Relaxed surfaces of BaLa2O4 (Pnma)

Miller indices refer to the conventional cell with roughly a = 10.7 Å, b = 3.7 Å, c = 12.7 Å. A slab's termination, or an adsorbate's site, needn't be the most stable one. Unless it was free, the lattice is the bulk crystal's, which may come from another functional.

A (010) slab (8 Ba, 16 La and 32 O atoms), relaxed in r2SCAN with the first 28 atoms held:
56
Lattice="10.7151 0 0 0 12.6515 0 0 0 21.354" pbc="T T F"
La 6.262 1.41 9.751
Ba 2.687 1.842 9.751
O 10.623 2.736 9.751
O 5.266 3.59 9.751
Ba 8.044 4.483 9.751
La 0.904 4.916 9.751
O 3.993 6.533 9.751
O 0.733 7.309 9.751
La 6.143 7.78 9.751
O 8.414 8.579 9.751
O 3.056 10.398 9.751
La 0.785 11.198 9.751
O 6.091 11.668 9.751
O 9.35 12.444 9.751
O 1.365 0.207 11.603
O 4.624 0.984 11.603
La 9.93 1.454 11.603
O 7.659 2.253 11.603
O 2.301 4.072 11.603
La 4.573 4.872 11.603
O 9.982 5.342 11.603
O 6.722 6.119 11.603
La 9.811 7.736 11.603
Ba 2.671 8.168 11.603
O 5.449 9.062 11.603
O 0.092 9.916 11.603
Ba 8.028 10.809 11.603
La 4.453 11.242 11.603
O 5.144 9.2 7.881
O 10.502 9.777 7.881
La 10.041 1.54 8.01
La 4.684 4.786 8.01
La 9.727 7.589 8.096
La 4.37 11.388 8.096
O 4.581 0.891 8.216
O 7.923 2.101 8.248
O 2.565 4.225 8.248
O 9.938 5.435 8.216
Ba 2.8 8.176 8.165
Ba 8.158 10.801 8.165
O 1.257 0.281 8.314
O 6.614 6.045 8.314
O 4.101 6.606 13.04
O 9.458 12.371 13.04
O 0.777 7.216 13.138
O 8.15 8.427 13.106
O 2.792 10.551 13.106
O 6.134 11.761 13.138
Ba 2.558 1.85 13.189
Ba 7.915 4.475 13.189
La 6.345 1.263 13.258
La 0.988 5.063 13.258
La 6.031 7.865 13.344
La 0.674 11.112 13.344
O 0.213 2.874 13.473
O 5.571 3.452 13.473

A (010) slab with F added as an adsorbate (8 Ba, 1 F, 16 La and 32 O atoms, net moment 1 μB), relaxed in r2SCAN with the first 28 atoms held:
57
Lattice="10.7151 0 0 0 12.6515 0 0 0 21.354" pbc="T T F"
O 5.144 9.2 6.631
O 10.502 9.777 6.631
La 10.041 1.54 6.76
La 4.684 4.786 6.76
La 9.727 7.589 6.846
La 4.37 11.388 6.846
Ba 2.8 8.176 6.915
Ba 8.158 10.801 6.915
O 4.581 0.891 6.966
O 7.923 2.101 6.998
O 2.565 4.225 6.998
O 9.938 5.435 6.966
O 1.257 0.281 7.064
O 6.614 6.045 7.064
La 6.262 1.41 8.501
Ba 2.687 1.842 8.501
O 10.623 2.736 8.501
O 5.266 3.59 8.501
Ba 8.044 4.483 8.501
La 0.904 4.916 8.501
O 3.993 6.533 8.501
O 0.733 7.309 8.501
La 6.143 7.78 8.501
O 8.414 8.579 8.501
O 3.056 10.398 8.501
La 0.785 11.198 8.501
O 6.091 11.668 8.501
O 9.35 12.444 8.501
O 10.007 5.307 10.447
O 4.732 1.024 10.514
O 7.723 2.484 10.47
O 6.661 6.126 10.533
O 5.397 9.042 10.472
O 10.684 10.02 10.512
La 4.403 11.265 10.51
O 1.363 0.236 10.602
La 10.001 1.652 10.592
O 2.348 3.9 10.591
La 4.664 4.739 10.558
La 9.777 7.723 10.56
Ba 2.626 8.15 10.603
Ba 8.015 10.721 10.592
O 8.836 0.155 11.863
O 4.059 6.424 11.927
O 2.774 10.392 11.883
O 0.728 7.162 12.036
O 8.121 8.407 12.001
La 6.669 1.136 12.12
Ba 8.094 4.453 12.15
La 0.988 4.991 12.128
O 6.057 11.698 12.073
Ba 2.964 1.807 12.208
La 6.002 7.771 12.162
La 0.827 11.275 12.239
O 10.303 3.222 12.412
O 5.564 3.216 12.477
F 1.754 0.267 13.704

A (010) slab with F added as an adsorbate (8 Ba, 1 F, 16 La and 32 O atoms, net moment 1 μB), relaxed in r2SCAN with the first 28 atoms held:
57
Lattice="10.7151 0 0 0 12.6515 0 0 0 21.354" pbc="T T F"
O 5.144 9.2 6.631
O 10.502 9.777 6.631
La 10.041 1.54 6.76
La 4.684 4.786 6.76
La 9.727 7.589 6.846
La 4.37 11.388 6.846
Ba 2.8 8.176 6.915
Ba 8.158 10.801 6.915
O 4.581 0.891 6.966
O 7.923 2.101 6.998
O 2.565 4.225 6.998
O 9.938 5.435 6.966
O 1.257 0.281 7.064
O 6.614 6.045 7.064
La 6.262 1.41 8.501
Ba 2.687 1.842 8.501
O 10.623 2.736 8.501
O 5.266 3.59 8.501
Ba 8.044 4.483 8.501
La 0.904 4.916 8.501
O 3.993 6.533 8.501
O 0.733 7.309 8.501
La 6.143 7.78 8.501
O 8.414 8.579 8.501
O 3.056 10.398 8.501
La 0.785 11.198 8.501
O 6.091 11.668 8.501
O 9.35 12.444 8.501
O 0.16 9.873 10.346
O 4.612 1.016 10.449
O 6.588 6.096 10.372
O 1.299 0.227 10.523
O 7.654 2.384 10.493
O 2.35 3.907 10.508
O 10.069 5.283 10.521
Ba 7.977 10.874 10.535
La 10.035 1.617 10.602
La 4.661 4.684 10.569
Ba 2.655 8.237 10.584
O 5.633 9.064 10.558
La 4.396 11.255 10.59
La 9.711 7.689 10.793
O 4.066 6.438 11.947
O 9.361 12.57 11.878
O 0.833 7.223 11.975
O 2.725 10.563 11.994
O 6.088 11.836 12.019
La 6.401 1.341 12.116
Ba 2.756 1.813 12.124
La 1.162 5.044 12.13
La 0.504 11.079 12.149
Ba 8.297 4.501 12.234
La 6.05 7.568 12.192
O 5.007 3.113 12.444
F 9.222 9.58 12.422
O 0.025 3.105 12.468
O 8.174 6.876 12.516

A (010) slab (8 Ba, 16 La and 32 O atoms), relaxed in r2SCAN with the first 28 atoms held:
56
Lattice="10.7151 0 0 0 12.6515 0 0 0 21.354" pbc="T T F"
O 5.144 9.2 6.631
O 10.502 9.777 6.631
La 10.041 1.54 6.76
La 4.684 4.786 6.76
La 9.727 7.589 6.846
La 4.37 11.388 6.846
Ba 2.8 8.176 6.915
Ba 8.158 10.801 6.915
O 4.581 0.891 6.966
O 7.923 2.101 6.998
O 2.565 4.225 6.998
O 9.938 5.435 6.966
O 1.257 0.281 7.064
O 6.614 6.045 7.064
La 6.262 1.41 8.501
Ba 2.687 1.842 8.501
O 10.623 2.736 8.501
O 5.266 3.59 8.501
Ba 8.044 4.483 8.501
La 0.904 4.916 8.501
O 3.993 6.533 8.501
O 0.733 7.309 8.501
La 6.143 7.78 8.501
O 8.414 8.579 8.501
O 3.056 10.398 8.501
La 0.785 11.198 8.501
O 6.091 11.668 8.501
O 9.35 12.444 8.501
O 4.65 1.042 10.498
O 10.005 5.283 10.5
O 5.375 9.029 10.497
O 0.016 9.948 10.495
O 1.356 0.228 10.605
La 10.019 1.588 10.589
O 7.717 2.445 10.575
O 2.358 3.881 10.575
La 4.659 4.739 10.587
O 6.713 6.096 10.607
La 9.741 7.703 10.551
Ba 2.62 8.213 10.615
Ba 7.976 10.767 10.615
La 4.384 11.274 10.551
O 4.011 6.466 11.909
O 9.371 12.514 11.911
O 0.709 7.186 12.045
O 8.124 8.461 11.994
O 2.767 10.52 11.997
O 6.066 11.794 12.046
La 6.437 1.286 12.135
Ba 2.874 1.879 12.131
Ba 8.235 4.444 12.13
La 1.082 5.042 12.134
La 6.004 7.758 12.164
La 0.645 11.218 12.163
O 5.115 3.139 12.463
O 10.483 3.184 12.466

A (010) slab (8 Ba, 16 La and 32 O atoms), relaxed in HSE06+D4 with the first 28 atoms held:
56
Lattice="10.7151 0 0 0 12.6515 0 0 0 21.354" pbc="T T F"
O 5.144 9.2 6.631
O 10.502 9.777 6.631
La 10.041 1.54 6.76
La 4.684 4.786 6.76
La 9.727 7.589 6.846
La 4.37 11.388 6.846
Ba 2.8 8.176 6.915
Ba 8.158 10.801 6.915
O 4.581 0.891 6.966
O 7.923 2.101 6.998
O 2.565 4.225 6.998
O 9.938 5.435 6.966
O 1.257 0.281 7.064
O 6.614 6.045 7.064
La 6.262 1.41 8.501
Ba 2.687 1.842 8.501
O 10.623 2.736 8.501
O 5.266 3.59 8.501
Ba 8.044 4.483 8.501
La 0.904 4.916 8.501
O 3.993 6.533 8.501
O 0.733 7.309 8.501
La 6.143 7.78 8.501
O 8.414 8.579 8.501
O 3.056 10.398 8.501
La 0.785 11.198 8.501
O 6.091 11.668 8.501
O 9.35 12.444 8.501
O 4.631 1.024 10.474
O 9.989 5.301 10.474
La 9.771 7.726 10.524
O 5.391 9.024 10.473
O 0.034 9.953 10.473
La 4.414 11.252 10.524
O 1.34 0.238 10.578
La 9.994 1.548 10.554
O 7.7 2.405 10.55
O 2.342 3.921 10.55
La 4.637 4.777 10.554
O 6.698 6.088 10.578
Ba 2.636 8.213 10.627
Ba 7.993 10.765 10.627
O 4.053 6.496 11.889
O 8.145 8.457 11.944
O 2.787 10.521 11.944
O 9.411 12.481 11.889
O 0.727 7.172 12.005
O 6.085 11.805 12.005
La 6.387 1.298 12.088
Ba 2.864 1.899 12.057
Ba 8.222 4.427 12.057
La 1.029 5.028 12.088
La 6.031 7.751 12.121
La 0.673 11.226 12.121
O 5.07 3.145 12.397
O 10.427 3.181 12.397

A (010) slab with F added as an adsorbate (8 Ba, 1 F, 16 La and 32 O atoms, net moment 1 μB), relaxed in HSE06+D4 with the first 28 atoms held:
57
Lattice="10.7151 0 0 0 12.6515 0 0 0 21.354" pbc="T T F"
O 5.144 9.2 6.631
O 10.502 9.777 6.631
La 10.041 1.54 6.76
La 4.684 4.786 6.76
La 9.727 7.589 6.846
La 4.37 11.388 6.846
Ba 2.8 8.176 6.915
Ba 8.158 10.801 6.915
O 4.581 0.891 6.966
O 7.923 2.101 6.998
O 2.565 4.225 6.998
O 9.938 5.435 6.966
O 1.257 0.281 7.064
O 6.614 6.045 7.064
La 6.262 1.41 8.501
Ba 2.687 1.842 8.501
O 10.623 2.736 8.501
O 5.266 3.59 8.501
Ba 8.044 4.483 8.501
La 0.904 4.916 8.501
O 3.993 6.533 8.501
O 0.733 7.309 8.501
La 6.143 7.78 8.501
O 8.414 8.579 8.501
O 3.056 10.398 8.501
La 0.785 11.198 8.501
O 6.091 11.668 8.501
O 9.35 12.444 8.501
La 4.537 4.926 10.406
O 9.966 5.308 10.421
O 5.362 9.011 10.428
La 9.983 1.63 10.541
O 7.691 2.386 10.523
O 6.61 6.134 10.482
La 9.817 7.717 10.531
O 0.023 10.009 10.509
Ba 8.084 10.662 10.528
La 4.473 11.245 10.501
O 1.342 0.282 10.564
O 4.821 0.994 10.623
O 2.305 3.933 10.566
Ba 2.598 8.226 10.656
O 8.958 0.038 11.841
O 4.078 6.491 11.928
O 8.142 8.36 11.931
O 2.783 10.474 11.853
Ba 8.05 4.429 12.027
O 0.734 7.114 12.006
O 6.181 11.553 12.009
Ba 2.972 1.802 12.116
La 0.913 4.953 12.097
La 6.016 7.801 12.117
La 6.832 0.92 12.17
La 0.817 11.345 12.193
O 5.428 3.238 12.398
O 10.202 3.213 12.358
F 1.765 0.333 13.671
